Relaxed surfaces of FeSi3Be2 (I4cm)

Miller indices refer to the conventional cell with roughly a = 5.6 Å, c = 9.0 Å. A slab's termination, or an adsorbate's site, needn't be the most stable one. Unless it was free, the lattice is the bulk crystal's, which may come from another functional.

A (001) slab (12 Be, 6 Fe and 18 Si atoms), relaxed in r2SCAN with the first 12 atoms held:
36
Lattice="5.7859 0 0 0 5.7859 0 0 0 25.7155" pbc="T T F"
Si 0 0 11.362
Si 2.893 2.893 11.362
Be 3.946 1.053 12.554
Be 1.053 1.84 12.554
Be 4.733 3.946 12.554
Be 1.84 4.733 12.554
Fe 0 0 13.491
Fe 2.893 2.893 13.491
Si 2.054 0.839 14.353
Si 4.947 2.054 14.353
Si 0.839 3.732 14.353
Si 3.732 4.947 14.353
Si 0 0 6.849
Si 2.893 2.893 6.849
Be 1.484 1.409 8.015
Be 4.377 1.484 8.015
Be 1.409 4.302 8.015
Be 4.302 4.377 8.015
Fe 0 0 9.155
Fe 2.893 2.893 9.155
Si 3.745 0.852 10.121
Si 0.852 2.041 10.121
Si 4.934 3.745 10.121
Si 2.041 4.934 10.121
Si 0 0 15.67
Si 2.893 2.893 15.67
Be 1.973 0.92 16.787
Be 4.866 1.973 16.787
Be 0.92 3.813 16.787
Be 3.813 4.866 16.787
Fe 0 0 17.791
Fe 2.893 2.893 17.791
Si 3.741 0.848 18.41
Si 0.848 2.045 18.41
Si 4.938 3.741 18.41
Si 2.045 4.938 18.41
